Relaxed point defects in RbAgTe (Pmma)

Each is one defect in a periodic cell, named by the atoms that it adds and removes. Nearby atoms may have rearranged, and its site needn't be the most stable one. Unless it was free, the lattice is the bulk crystal's, which may come from another functional.

One Te vacancy (Ag16Rb16Te15, charge +2), relaxed in r2SCAN:
47
Lattice="0 10.0977 -7.768 0 10.0977 7.768 11.5368 0 -7.768" pbc="T T T"
Rb 7.203 7.533 -10.176
Rb 7.212 12.663 -10.169
Te 10.148 10.089 -10.056
Te 10.09 5.016 -9.995
Te 4.305 10.105 -9.973
Te 10.092 15.173 -9.993
Ag 11.522 4.82 -7.775
Ag 8.644 5.011 -7.771
Ag 5.767 5.069 -7.767
Ag 2.832 10.123 -7.794
Ag 8.663 10.094 -7.834
Ag 11.534 10.089 -7.786
Ag 5.765 15.114 -7.763
Ag 8.646 15.191 -7.767
Ag 11.524 15.363 -7.77
Ag 5.746 10.099 -7.741
Te 7.271 10.102 -5.568
Te 7.208 5.046 -5.539
Te 7.205 15.149 -5.536
Rb 10.102 7.482 -5.409
Rb 10.101 12.715 -5.415
Rb 9.919 2.547 -5.223
Rb 4.496 7.546 -5.218
Rb 4.489 12.653 -5.214
Rb 9.934 17.636 -5.21
Rb 1.441 2.589 -2.612
Rb 1.445 17.601 -2.606
Rb 7.208 7.532 -2.403
Rb 7.214 12.651 -2.41
Te 4.269 10.099 -2.288
Te 4.326 5.025 -2.224
Rb 1.443 7.463 -2.202
Te 10.115 10.084 -2.199
Rb 1.434 12.724 -2.206
Te 4.328 15.167 -2.225
Ag 5.757 10.1 -0.066
Ag 2.89 4.833 -0.004
Ag 2.88 10.117 -0.019
Ag 8.693 10.09 0.043
Ag 2.892 15.355 -0.006
Ag 0.091 20.172 -0.048
Te 1.436 4.658 2.204
Te 1.438 10.102 2.212
Te 7.144 10.092 2.201
Te 1.445 15.533 2.207
Rb 4.311 7.485 2.354
Rb 4.315 12.71 2.359

One Te vacancy (Ag16Rb16Te15, charge -2), relaxed in r2SCAN:
47
Lattice="0 10.0977 -7.768 0 10.0977 7.768 11.5368 0 -7.768" pbc="T T T"
Te 4.363 10.091 -10.423
Te 10.104 10.089 -10.358
Rb 7.082 7.639 -10.218
Rb 7.07 12.541 -10.164
Te 10.09 5.101 -9.926
Te 10.089 15.092 -9.92
Ag 8.648 10.092 -8.113
Ag 11.508 10.096 -8.105
Ag 5.28 10.063 -7.894
Ag 5.778 4.988 -7.705
Ag 11.53 5.017 -7.702
Ag 8.643 5.124 -7.704
Ag 8.645 15.056 -7.696
Ag 5.773 15.217 -7.696
Ag 11.532 15.156 -7.698
Ag 2.772 10.033 -6.8
Ag 0.112 10.166 -6.749
Te 7.188 10.104 -5.96
Te 7.21 5.054 -5.462
Te 7.21 15.142 -5.458
Rb 10.136 7.679 -5.385
Rb 10.158 12.52 -5.377
Rb 9.918 2.59 -5.283
Rb 4.494 7.527 -5.289
Rb 4.469 12.632 -5.343
Rb 9.947 17.638 -5.344
Te 4.346 10.099 -2.572
Te 10.03 10.098 -2.633
Rb 1.443 7.524 -2.492
Rb 1.447 12.666 -2.492
Rb 7.347 7.633 -2.374
Rb 7.337 12.563 -2.428
Te 4.333 5.085 -2.154
Te 4.335 15.097 -2.16
Rb 1.432 2.093 -1.758
Rb 1.428 18.098 -1.759
Ag 2.918 10.098 -0.335
Ag 5.79 10.099 -0.32
Ag 9.145 10.135 -0.09
Ag 2.886 5.028 0.068
Ag 2.888 15.177 0.063
Te 1.443 10.099 1.845
Te 7.229 10.093 1.847
Te 1.438 4.964 2.29
Te 1.441 15.232 2.29
Rb 4.253 7.66 2.386
Rb 4.276 12.528 2.383

One Te vacancy (Ag16Rb16Te15, charge +1, atomic moments summing to 0.4 μB), relaxed in r2SCAN:
47
Lattice="0 10.0977 -7.768 0 10.0977 7.768 11.5368 0 -7.768" pbc="T T T"
Rb 7.203 7.552 -10.18
Rb 7.203 12.642 -10.176
Te 10.095 5.017 -9.989
Te 4.36 10.097 -10.019
Te 10.138 10.091 -10.05
Te 10.092 15.169 -9.981
Ag 2.789 10.101 -7.866
Ag 11.527 4.869 -7.757
Ag 8.648 5.022 -7.766
Ag 5.769 5.062 -7.766
Ag 5.729 10.101 -7.754
Ag 8.654 10.1 -7.826
Ag 11.533 10.095 -7.788
Ag 5.769 15.134 -7.759
Ag 8.649 15.169 -7.755
Ag 11.53 15.313 -7.752
Te 7.238 10.102 -5.574
Te 7.207 5.048 -5.535
Te 7.206 15.147 -5.528
Rb 10.1 7.522 -5.375
Rb 10.104 12.671 -5.373
Rb 9.977 2.537 -5.259
Rb 4.433 7.558 -5.261
Rb 4.425 12.636 -5.267
Rb 9.987 17.657 -5.267
Rb 1.445 2.531 -2.547
Rb 1.444 17.661 -2.543
Rb 7.216 7.553 -2.41
Rb 7.218 12.634 -2.414
Te 4.28 10.096 -2.282
Te 4.326 5.023 -2.216
Rb 1.443 7.464 -2.214
Te 10.073 10.089 -2.241
Rb 1.438 12.726 -2.216
Te 4.324 15.167 -2.22
Ag 5.762 10.092 -0.057
Ag 2.888 4.877 0.014
Ag 2.881 10.099 -0.022
Ag 8.698 10.089 0.019
Ag 2.891 15.316 0.012
Te 1.438 4.818 2.237
Te 1.439 10.097 2.207
Te 7.177 10.095 2.191
Te 1.444 15.38 2.238
Rb 4.31 7.523 2.394
Rb 4.318 12.671 2.391
Ag 0.115 10.103 7.672

One Te vacancy (Ag16Rb16Te15, charge -1, atomic moments summing to 0.4 μB), relaxed in r2SCAN:
47
Lattice="0 10.0977 -7.768 0 10.0977 7.768 11.5368 0 -7.768" pbc="T T T"
Rb 7.173 7.598 -10.225
Te 4.356 10.092 -10.175
Te 10.136 10.092 -10.177
Rb 7.167 12.585 -10.226
Te 10.098 5.053 -9.919
Te 10.094 15.127 -9.923
Ag 8.634 10.097 -7.955
Ag 11.509 10.1 -7.9
Ag 5.637 10.076 -7.845
Ag 5.769 5.029 -7.695
Ag 8.651 5.069 -7.695
Ag 8.646 15.108 -7.7
Ag 5.771 15.178 -7.697
Ag 11.526 15.178 -7.684
Ag 0.098 10.122 -7.594
Ag 2.791 10.079 -7.638
Te 7.239 10.096 -5.714
Te 7.211 5.052 -5.463
Te 7.21 15.143 -5.463
Rb 10.077 2.456 -5.381
Rb 4.335 7.645 -5.388
Rb 4.346 12.543 -5.412
Rb 10.065 17.743 -5.406
Rb 10.111 7.624 -5.302
Rb 10.113 12.566 -5.285
Rb 7.257 7.605 -2.45
Te 4.291 10.096 -2.404
Te 10.067 10.095 -2.382
Rb 7.247 12.592 -2.444
Rb 1.437 7.492 -2.335
Rb 1.446 12.697 -2.336
Rb 1.448 2.373 -2.239
Te 4.327 5.062 -2.155
Rb 1.434 17.809 -2.246
Te 4.32 15.136 -2.148
Ag 5.792 10.09 -0.184
Ag 2.911 10.094 -0.132
Ag 8.792 10.115 -0.047
Ag -0.001 5.001 0.085
Ag 2.891 5.022 0.083
Ag 2.883 15.19 0.089
Te 1.44 10.1 2.069
Te 7.167 10.1 2.067
Te 1.447 4.99 2.316
Te 1.431 15.207 2.317
Rb 4.301 7.622 2.475
Rb 4.305 12.577 2.464

One Ag vacancy (Ag15Rb16Te16, charge -1), relaxed in r2SCAN:
47
Lattice="0 10.0977 -7.768 0 10.0977 7.768 11.5368 0 -7.768" pbc="T T T"
Rb 7.239 7.598 -10.27
Rb 7.239 12.598 -10.273
Te 10.101 5.091 -9.998
Te 4.264 10.098 -10.014
Te 10.114 10.098 -10.015
Te 10.1 15.101 -9.997
Ag 5.768 5.053 -7.768
Ag 8.659 5.077 -7.765
Ag 5.747 10.099 -7.821
Ag 8.642 10.101 -7.81
Ag 5.769 15.149 -7.765
Ag 8.658 15.121 -7.765
Ag 2.873 10.1 -7.722
Rb 10.233 2.397 -5.555
Te 7.183 10.102 -5.596
Rb 10.226 17.799 -5.552
Te 7.216 5.032 -5.54
Te 1.495 10.101 -5.511
Te 7.218 15.172 -5.538
Rb 4.314 7.6 -5.329
Rb 10.076 7.623 -5.26
Rb 4.314 12.601 -5.327
Rb 10.078 12.578 -5.26
Rb 1.462 7.618 -2.514
Rb 1.462 12.577 -2.514
Rb 7.222 7.596 -2.448
Rb 7.223 12.601 -2.446
Te 10.039 10.102 -2.272
Rb 1.311 2.4 -2.219
Te 4.323 5.028 -2.225
Te 4.357 10.099 -2.185
Te 4.32 15.167 -2.226
Rb 1.305 17.8 -2.214
Ag 8.667 10.1 -0.058
Ag 2.88 5.078 0.001
Ag 0.002 5.154 0.001
Ag 0.001 10.099 -0.005
Ag 2.898 10.099 0.028
Ag 5.792 10.099 0.041
Ag 0 15.045 0.002
Ag 2.878 15.123 -0.001
Te 1.437 5.098 2.233
Te 1.426 10.102 2.236
Te 7.278 10.101 2.233
Te 1.438 15.102 2.233
Rb 4.301 7.601 2.501
Rb 4.301 12.597 2.498

One interstitial Te atom (Ag16Rb16Te17, charge -2), relaxed in r2SCAN:
49
Lattice="0 10.0977 -7.768 0 10.0977 7.768 11.5368 0 -7.768" pbc="T T T"
Rb 7.21 7.571 -10.5
Te 10.116 4.982 -9.996
Te 4.299 10.162 -9.997
Te 10.11 10.153 -10.012
Te 10.154 15.204 -10.035
Rb 7.206 12.612 -9.917
Ag 8.664 15.376 -7.852
Ag 11.479 10.177 -7.751
Ag 11.485 4.972 -7.737
Ag 5.79 5.124 -7.677
Ag 8.631 5.119 -7.674
Ag 5.788 10.019 -7.681
Ag 8.629 10.023 -7.689
Ag 2.936 10.181 -7.733
Te 7.217 7.572 -7.17
Te 7.21 15.341 -5.643
Te 1.452 10.109 -5.531
Te 7.209 10.938 -5.459
Te 7.206 4.223 -5.441
Rb 10.127 2.352 -5.313
Rb 4.196 7.564 -5.284
Rb 10.23 7.59 -5.284
Rb 4.29 12.805 -5.312
Rb 10.117 12.806 -5.321
Rb 10.152 17.675 -5.265
Rb 7.214 7.572 -2.998
Rb 1.445 2.528 -2.469
Rb 1.333 7.572 -2.395
Rb 1.444 12.625 -2.437
Rb 1.555 17.672 -2.39
Te 4.262 5.113 -2.26
Te 4.269 10.041 -2.275
Te 10.161 10.037 -2.26
Rb 7.215 12.635 -2.158
Te 4.309 15.085 -2.233
Ag 5.752 5.282 -0.079
Ag 5.755 9.868 -0.092
Ag 8.667 9.871 -0.082
Ag 2.842 5.113 -0.018
Ag 2.844 10.036 -0.036
Ag 2.94 15.071 0.026
Ag 0.04 15.212 -0.028
Ag 0.043 20.143 -0.017
Te 7.204 9.905 2.12
Te 1.43 5.047 2.234
Te 1.431 10.108 2.217
Te 1.449 15.144 2.225
Rb 4.299 12.437 2.443
Rb 4.264 7.577 2.501

One interstitial Te atom (Ag16Rb16Te17, charge -1, atomic moments summing to 0.6 μB), relaxed in r2SCAN:
49
Lattice="0 10.0977 -7.768 0 10.0977 7.768 11.5368 0 -7.768" pbc="T T T"
Rb 7.21 7.572 -10.435
Te 10.108 5.024 -10.002
Te 4.31 10.124 -10.008
Te 10.105 10.123 -10.011
Te 10.125 15.181 -10.031
Rb 7.207 12.609 -9.948
Ag 11.511 4.99 -7.757
Ag 2.908 10.168 -7.762
Ag 11.512 10.154 -7.768
Ag 8.655 15.335 -7.827
Ag 5.772 5.166 -7.718
Ag 8.648 5.163 -7.722
Ag 5.768 9.984 -7.73
Ag 8.648 9.977 -7.733
Te 7.212 7.576 -6.922
Te 7.209 4.303 -5.552
Te 7.207 10.855 -5.571
Te 7.207 15.286 -5.605
Te 1.442 10.123 -5.549
Rb 10.132 2.374 -5.315
Rb 4.283 12.779 -5.311
Rb 10.137 12.776 -5.322
Rb 10.138 17.673 -5.289
Rb 4.102 7.57 -5.235
Rb 10.319 7.582 -5.236
Rb 7.211 7.571 -2.923
Rb 1.444 2.529 -2.459
Rb 1.359 7.572 -2.377
Rb 1.442 12.625 -2.445
Rb 1.526 17.671 -2.372
Te 4.292 5.085 -2.262
Te 4.297 10.063 -2.274
Te 10.13 10.066 -2.265
Rb 7.213 12.637 -2.189
Te 4.32 15.121 -2.232
Ag 5.76 5.241 -0.058
Ag 5.766 9.905 -0.072
Ag 8.661 9.91 -0.063
Ag 2.864 5.087 -0.025
Ag 2.871 10.063 -0.036
Ag 2.909 15.09 0.009
Ag 0.016 15.186 -0.027
Ag 0.019 20.168 -0.026
Te 1.441 5.033 2.221
Te 7.207 9.957 2.154
Te 1.447 10.12 2.209
Te 1.437 15.131 2.219
Rb 4.283 12.467 2.44
Rb 4.276 7.577 2.48

One interstitial Rb atom (Ag16Rb17Te16, charge +1), relaxed in r2SCAN:
49
Lattice="0 10.0977 -7.768 0 10.0977 7.768 11.5368 0 -7.768" pbc="T T T"
Rb 7.172 12.592 -10.387
Rb 7.201 7.57 -10.218
Te 10.158 5.038 -10.12
Te 4.243 10.074 -10.141
Te 10.159 10.097 -10.109
Te 9.95 15.142 -10.003
Ag 8.659 4.913 -7.952
Ag 5.734 10.213 -7.968
Ag 2.817 10.162 -7.91
Ag 8.657 10.225 -7.945
Ag 5.757 14.883 -7.752
Ag 11.473 15.131 -7.82
Ag 8.665 14.595 -7.73
Rb 4.176 7.573 -5.906
Te 7.184 4.906 -5.765
Te 7.179 10.231 -5.758
Rb 10.122 7.572 -5.71
Te 1.434 10.119 -5.64
Te 7.219 15.03 -5.531
Rb 10.185 2.614 -5.256
Rb 10.181 12.534 -5.261
Rb 4.237 12.587 -5.336
Rb 10.266 17.668 -5.13
Rb 6.971 7.565 -3.4
Rb 7.164 12.648 -2.628
Rb 1.435 2.525 -2.467
Rb 1.604 7.57 -2.47
Rb 1.438 12.612 -2.468
Rb 1.298 17.667 -2.539
Te 4.24 15.165 -2.375
Te 4.408 5.042 -2.253
Te 4.409 10.093 -2.242
Te 9.942 10.093 -2.244
Rb 7.732 7.578 -0.197
Ag 5.736 15.02 -0.205
Ag 0.026 5.017 -0.107
Ag 2.906 5.045 -0.057
Ag 0.029 10.127 -0.097
Ag 11.466 10.103 -0.06
Ag 2.821 15.077 -0.14
Ag 2.908 10.095 -0.047
Ag 5.757 10.367 0.026
Ag 8.665 10.658 0.031
Te 1.427 5.065 2.147
Te 1.441 15.125 2.133
Te 1.43 10.083 2.158
Te 7.229 10.223 2.241
Rb 4.242 12.655 2.44
Rb 4.253 7.574 2.453

One interstitial Ag atom (Ag17Rb16Te16, charge +1), relaxed in r2SCAN:
49
Lattice="0 10.0977 -7.768 0 10.0977 7.768 11.5368 0 -7.768" pbc="T T T"
Rb 7.21 7.574 -10.517
Rb 7.212 12.521 -10.094
Te 10.108 5.09 -10.023
Te 4.311 10.057 -10.023
Te 10.113 10.057 -10.022
Te 10.074 15.11 -10.036
Ag 5.749 5.282 -7.817
Ag 8.667 5.283 -7.818
Ag 5.751 9.865 -7.819
Ag 8.673 9.868 -7.817
Ag 2.872 10.102 -7.787
Ag 5.771 15.101 -7.796
Ag 8.648 15.101 -7.797
Ag 11.521 15.098 -7.811
Ag 7.209 7.575 -6.575
Te 7.207 5.062 -5.578
Te 1.411 10.132 -5.569
Te 7.21 10.089 -5.58
Te 7.209 15.065 -5.569
Rb 10.125 17.672 -5.414
Rb 10.12 2.541 -5.341
Rb 4.297 12.612 -5.342
Rb 10.118 12.613 -5.341
Rb 4.025 7.576 -5.129
Rb 10.393 7.574 -5.125
Rb 1.442 2.527 -2.455
Rb 1.442 12.624 -2.454
Rb 7.21 7.575 -2.383
Te 4.346 5.016 -2.266
Rb 1.418 7.576 -2.337
Te 4.347 10.133 -2.265
Te 10.077 10.134 -2.266
Rb 7.21 12.722 -2.326
Te 4.312 15.189 -2.256
Rb 1.467 17.671 -2.336
Ag 0.01 5.05 -0.02
Ag 2.896 5.005 -0.042
Ag 0.012 10.105 -0.016
Ag 2.9 10.15 -0.038
Ag 5.773 10.145 -0.027
Ag 8.652 10.144 -0.027
Ag 11.523 10.148 -0.04
Ag 2.871 15.145 -0.021
Te 1.472 5.019 2.198
Te 1.473 10.138 2.2
Te 7.211 10.184 2.201
Te 1.408 15.114 2.195
Rb 4.292 7.577 2.356
Rb 4.301 12.637 2.428

Te in place of one Rb atom (Ag16Rb15Te17, charge +1), relaxed in r2SCAN:
48
Lattice="0 10.0977 -7.768 0 10.0977 7.768 11.5368 0 -7.768" pbc="T T T"
Rb 7.069 12.601 -10.38
Rb 7.07 7.555 -10.223
Te 4.323 10.097 -10.051
Te 10.057 5.238 -10.048
Te 10.189 10.336 -10.024
Te 10.17 14.867 -10.017
Ag 8.677 5.121 -7.78
Ag 2.889 10.055 -7.818
Ag 5.766 10.196 -7.822
Ag 8.693 10.259 -7.792
Ag 5.77 15.026 -7.819
Ag 8.681 14.951 -7.777
Ag 5.805 5.017 -7.719
Te 1.426 9.949 -5.613
Te 7.219 10.149 -5.61
Te 7.204 15.064 -5.595
Rb 10.318 2.512 -5.49
Te 7.3 5.043 -5.514
Rb 4.354 7.548 -5.478
Rb 10.108 7.655 -5.433
Rb 10.1 17.564 -5.432
Rb 10.134 12.605 -5.136
Rb 3.95 12.611 -4.972
Rb 1.587 7.633 -2.487
Rb 7.057 7.594 -2.497
Rb 1.563 17.582 -2.472
Rb 1.444 2.518 -2.377
Rb 7.227 12.605 -2.422
Te 4.338 5.026 -2.285
Te 10.065 9.892 -2.272
Te 4.355 10.128 -2.166
Te 4.356 15.111 -2.173
Te 0.353 12.61 -1.858
Ag 2.892 5.078 -0.059
Ag 0.01 5.231 -0.093
Ag 0.01 19.998 -0.078
Ag 8.675 9.991 -0.01
Ag 2.894 10.228 0.026
Ag 2.887 14.99 0.015
Ag 5.807 10.1 0.054
Ag 0.043 10.268 0.072
Ag 0.032 14.935 0.075
Te 1.421 5.181 2.143
Rb 4.352 7.575 2.312
Te 1.476 10.106 2.284
Te 7.3 10.086 2.26
Te 1.472 15.116 2.278
Rb 4.333 12.611 2.418

Te in place of one Rb atom (Ag16Rb15Te17, charge +3), relaxed in r2SCAN:
48
Lattice="0 10.0977 -7.768 0 10.0977 7.768 11.5368 0 -7.768" pbc="T T T"
Rb 7.134 7.446 -10.262
Rb 7.114 12.625 -10.23
Te 4.368 9.874 -10.056
Te 10.129 5.293 -10.027
Te 10.187 10.308 -9.99
Te 10.179 14.927 -9.971
Ag 8.676 5.051 -7.811
Ag 2.909 9.894 -7.848
Ag 5.798 10.027 -7.833
Ag 8.694 10.202 -7.758
Ag 8.688 15.046 -7.738
Rb 4.381 7.343 -5.724
Te 7.279 4.936 -5.564
Te 1.509 9.934 -5.607
Te 7.195 10.113 -5.588
Rb 4.151 12.622 -5.626
Te 7.188 15.152 -5.571
Rb 10.401 2.516 -5.48
Rb 10.074 7.594 -5.456
Rb 10.075 17.651 -5.44
Rb 10.22 12.622 -5.327
Rb 7.674 12.623 -2.685
Rb 1.502 17.546 -2.553
Rb 1.526 7.697 -2.535
Rb 7.115 7.714 -2.532
Te 4.369 5.272 -2.278
Te 10.133 9.854 -2.266
Rb 1.371 2.527 -2.21
Te 4.242 11.198 -2.055
Te 4.241 14.039 -2.043
Te 0.255 12.621 -1.834
Ag 5.798 5.133 -0.053
Ag 2.905 5.249 -0.073
Ag 8.675 10.076 -0.052
Ag 0.033 5.286 -0.035
Ag 0.038 19.947 -0.042
Ag 0.024 10.13 0.1
Ag 2.814 10.822 0.147
Ag 5.806 10.788 0.079
Ag 5.812 14.444 0.088
Ag 0.017 15.112 0.113
Ag 2.807 14.412 0.155
Rb 4.381 7.795 2.072
Te 1.502 5.203 2.168
Te 7.275 10.214 2.193
Te 1.473 10.122 2.31
Te 1.468 15.116 2.319
Rb 4.298 12.62 2.911

Te in place of one Rb atom (Ag16Rb15Te17, charge -1), relaxed in r2SCAN:
48
Lattice="0 10.0977 -7.768 0 10.0977 7.768 11.5368 0 -7.768" pbc="T T T"
Rb 7.203 7.596 -10.261
Rb 7.147 12.736 -10.324
Te 10.117 5.223 -10.142
Te 9.85 15.359 -10.1
Te 4.384 10.125 -10.014
Te 10.101 10.322 -9.884
Ag 8.677 5.058 -7.902
Ag 11.535 5.21 -7.902
Ag 2.903 10.028 -7.822
Ag 5.783 10.175 -7.757
Ag 8.603 15.07 -7.808
Ag 8.689 10.231 -7.608
Te 7.241 4.99 -5.68
Rb 10.174 17.439 -5.711
Te 1.452 9.897 -5.606
Te 7.13 15.035 -5.597
Rb 4.28 7.387 -5.492
Te 7.128 10.09 -5.476
Rb 10.042 7.586 -5.282
Rb 10.08 12.642 -5.227
Rb 10.421 2.598 -5.067
Rb 3.909 12.551 -4.91
Rb 1.456 2.572 -2.487
Rb 7.201 12.643 -2.477
Rb 7.169 7.659 -2.402
Rb 1.504 7.841 -2.387
Te 4.385 15.211 -2.364
Rb 1.388 17.538 -2.377
Te 4.304 5.107 -2.348
Te 10.059 10.193 -2.22
Te 4.529 10.076 -2.01
Te 0.878 12.009 -1.779
Ag 0.01 14.433 -0.395
Ag 2.854 14.862 -0.237
Ag 5.713 4.982 -0.074
Ag 2.866 5.136 -0.124
Ag 5.773 15.112 -0.115
Ag 8.717 10.201 0.084
Ag 2.847 10.315 0.083
Ag 5.859 10.111 0.247
Ag 0 10.24 0.243
Te 1.378 14.968 1.961
Te 1.426 5.18 2.091
Rb 4.344 7.593 2.366
Te 1.482 9.983 2.431
Te 7.417 10.102 2.403
Rb 4.319 12.621 2.431
Ag 0.032 10.08 7.71

Te in place of one Rb atom (Ag16Rb15Te17, charge -3), relaxed in r2SCAN:
48
Lattice="0 10.0977 -7.768 0 10.0977 7.768 11.5368 0 -7.768" pbc="T T T"
Rb 10.725 12.616 -12.274
Rb 7.202 7.566 -10.338
Rb 7.228 12.613 -10.287
Te 10.08 5.003 -10.066
Te 4.319 10.129 -10.053
Te 9.832 9.825 -10.01
Te 9.838 15.408 -10.019
Ag 11.527 10.598 -7.977
Ag 11.527 14.613 -7.996
Ag 8.649 4.969 -7.81
Ag 11.52 5.031 -7.843
Ag 2.875 10.072 -7.835
Ag 5.74 10.16 -7.788
Ag 5.741 15.067 -7.795
Ag 5.752 5.105 -7.734
Ag 8.633 10.059 -7.696
Ag 8.633 15.176 -7.707
Te 7.258 5 -5.553
Te 1.432 9.906 -5.623
Te 7.118 10.137 -5.52
Te 7.123 15.086 -5.528
Rb 10.132 17.537 -5.453
Rb 4.249 7.43 -5.401
Rb 10.127 7.68 -5.438
Rb 10.091 12.615 -5.369
Rb 3.752 12.595 -4.593
Rb 1.438 2.512 -2.645
Rb 7.199 7.564 -2.581
Rb 7.151 12.608 -2.484
Te 4.322 4.994 -2.291
Rb 1.407 7.774 -2.265
Te 4.555 9.802 -2.251
Te 10.084 10.135 -2.285
Te 4.55 15.409 -2.285
Rb 1.425 17.457 -2.285
Te 1.48 12.603 -1.589
Ag 2.868 10.528 -0.2
Ag 2.872 14.691 -0.218
Ag 2.871 5.044 -0.079
Ag 11.529 10.081 -0.068
Ag 8.661 10.159 -0.026
Ag 5.77 10.018 0.059
Te 1.429 5.193 2.132
Te 1.418 10.057 2.119
Te 1.421 15.164 2.098
Te 7.275 10.131 2.238
Rb 4.254 7.684 2.334
Rb 4.284 12.61 2.351

Te in place of one Rb atom (Ag16Rb15Te17, charge +2, atomic moments summing to 0.6 μB), relaxed in r2SCAN:
48
Lattice="0 10.0977 -7.768 0 10.0977 7.768 11.5368 0 -7.768" pbc="T T T"
Rb 7.142 7.397 -10.265
Te 4.396 9.885 -10.062
Rb 7.291 12.629 -10.106
Te 10.165 5.205 -10.035
Te 10.071 9.792 -9.961
Te 10.061 15.476 -9.939
Te 11.025 12.639 -9.382
Ag 2.923 9.908 -7.862
Ag 8.727 5.003 -7.804
Ag 5.78 10.003 -7.806
Ag 8.629 9.884 -7.736
Ag 8.622 15.386 -7.716
Rb 4.383 7.277 -5.757
Te 7.328 4.917 -5.559
Te 1.554 9.923 -5.602
Rb 4.16 12.624 -5.613
Te 7.156 10.082 -5.545
Rb 10.114 12.629 -5.528
Te 7.148 15.169 -5.53
Rb 10.13 7.596 -5.426
Rb 10.124 17.654 -5.405
Rb 10.479 2.512 -5.297
Rb 4.383 2.524 -4.829
Rb 7.718 12.607 -2.726
Rb 1.566 17.573 -2.55
Rb 1.561 7.656 -2.544
Rb 7.123 7.747 -2.531
Rb 1.355 2.515 -2.342
Te 4.396 5.252 -2.286
Te 10.172 9.905 -2.263
Te 4.306 11.207 -2.067
Te 4.313 14.05 -2.052
Ag 2.92 5.235 -0.089
Ag 0.064 5.235 -0.038
Ag 5.777 5.153 -0.028
Ag 8.722 10.116 -0.043
Ag 0.036 10.172 0.01
Ag 0.032 15.087 0.028
Ag 0.067 19.983 -0.032
Ag 5.862 10.832 0.076
Ag 2.812 10.928 0.104
Ag 2.807 14.311 0.113
Ag 5.877 14.401 0.088
Rb 4.376 7.863 2.032
Te 1.543 5.218 2.166
Te 1.461 10.199 2.25
Te 7.317 10.229 2.197
Te 1.462 15.053 2.261

Te in place of one Rb atom (Ag16Rb15Te17, charge -2, atomic moments summing to 0.6 μB), relaxed in r2SCAN:
48
Lattice="0 10.0977 -7.768 0 10.0977 7.768 11.5368 0 -7.768" pbc="T T T"
Rb 10.651 12.663 -12.444
Rb 7.202 7.562 -10.273
Rb 7.222 12.628 -10.284
Te 10.072 5.028 -10.065
Te 4.326 10.089 -10.055
Te 9.953 9.939 -10.012
Te 9.836 15.379 -10.015
Ag 11.499 14.675 -7.974
Ag 8.654 4.977 -7.808
Ag 5.749 5.057 -7.755
Ag 11.522 5.065 -7.844
Ag 2.875 10.053 -7.836
Ag 5.74 10.15 -7.793
Ag 5.727 15.061 -7.787
Ag 8.641 10.088 -7.735
Ag 8.603 15.181 -7.707
Te 7.242 5.01 -5.568
Te 1.428 9.899 -5.623
Te 7.148 10.124 -5.548
Te 7.103 15.095 -5.516
Rb 10.118 17.546 -5.468
Rb 4.266 7.446 -5.392
Rb 10.117 7.675 -5.411
Rb 10.068 12.631 -5.338
Rb 3.801 12.558 -4.73
Rb 1.436 2.51 -2.604
Rb 7.198 7.562 -2.556
Rb 7.165 12.588 -2.487
Te 4.324 4.993 -2.292
Rb 1.447 7.713 -2.305
Te 10.079 10.132 -2.283
Te 4.43 15.283 -2.262
Rb 1.393 17.507 -2.301
Te 4.556 9.831 -2.249
Te 1.462 12.61 -1.58
Ag 0.019 10.547 -0.155
Ag 2.9 10.498 -0.188
Ag 2.841 14.716 -0.156
Ag 2.87 5.043 -0.081
Ag 11.53 10.084 -0.069
Ag 8.672 10.159 -0.013
Ag 5.794 10.018 0.059
Te 1.434 5.22 2.132
Te 1.442 10.095 2.126
Te 1.405 15.13 2.118
Rb 4.27 7.675 2.315
Te 7.286 10.125 2.253
Rb 4.315 12.597 2.402

Te in place of one Ag atom (Ag15Rb16Te17, charge +1), loosely relaxed in r2SCAN:
48
Lattice="0 10.0977 -7.768 0 10.0977 7.768 11.5368 0 -7.768" pbc="T T T"
Rb 7.206 7.556 -10.224
Rb 7.219 12.637 -10.213
Te 10.096 5.054 -10
Te 10.07 10.089 -9.967
Te 10.098 15.13 -9.995
Te 4.257 10.111 -9.942
Ag 8.654 5.015 -7.778
Ag 11.533 5.042 -7.768
Te 0.002 10.102 -7.76
Ag 11.536 10.099 -7.766
Ag 8.658 15.175 -7.769
Ag 5.744 10.104 -7.748
Ag 8.621 10.093 -7.738
Ag 2.9 10.093 -7.643
Te 7.223 5.004 -5.548
Te 7.16 10.104 -5.512
Te 7.22 15.194 -5.543
Rb 10.068 7.511 -5.38
Rb 10.09 12.69 -5.393
Rb 10.174 2.53 -5.319
Rb 4.358 7.458 -5.284
Rb 4.358 12.736 -5.303
Rb 10.17 17.674 -5.341
Te 1.662 10.105 -5.238
Rb 7.181 7.468 -2.461
Te 9.89 10.098 -2.532
Rb 7.184 12.736 -2.486
Rb 1.37 2.529 -2.438
Rb 1.446 7.507 -2.375
Rb 1.47 12.686 -2.387
Rb 1.36 17.675 -2.434
Te 4.376 10.098 -2.255
Te 4.319 5.009 -2.221
Te 4.314 15.194 -2.22
Ag 8.638 10.112 -0.135
Ag 2.88 5.024 0.004
Ag 5.769 5.053 0.002
Ag 2.914 10.104 -0.03
Ag 5.793 10.093 -0.022
Ag 5.77 15.145 -0.001
Ag 0.005 15.153 0
Ag 2.885 15.181 0.01
Te 1.438 5.067 2.229
Te 1.468 10.108 2.201
Te 7.287 10.09 2.167
Te 1.442 15.142 2.232
Rb 4.316 7.564 2.45
Rb 4.334 12.641 2.453
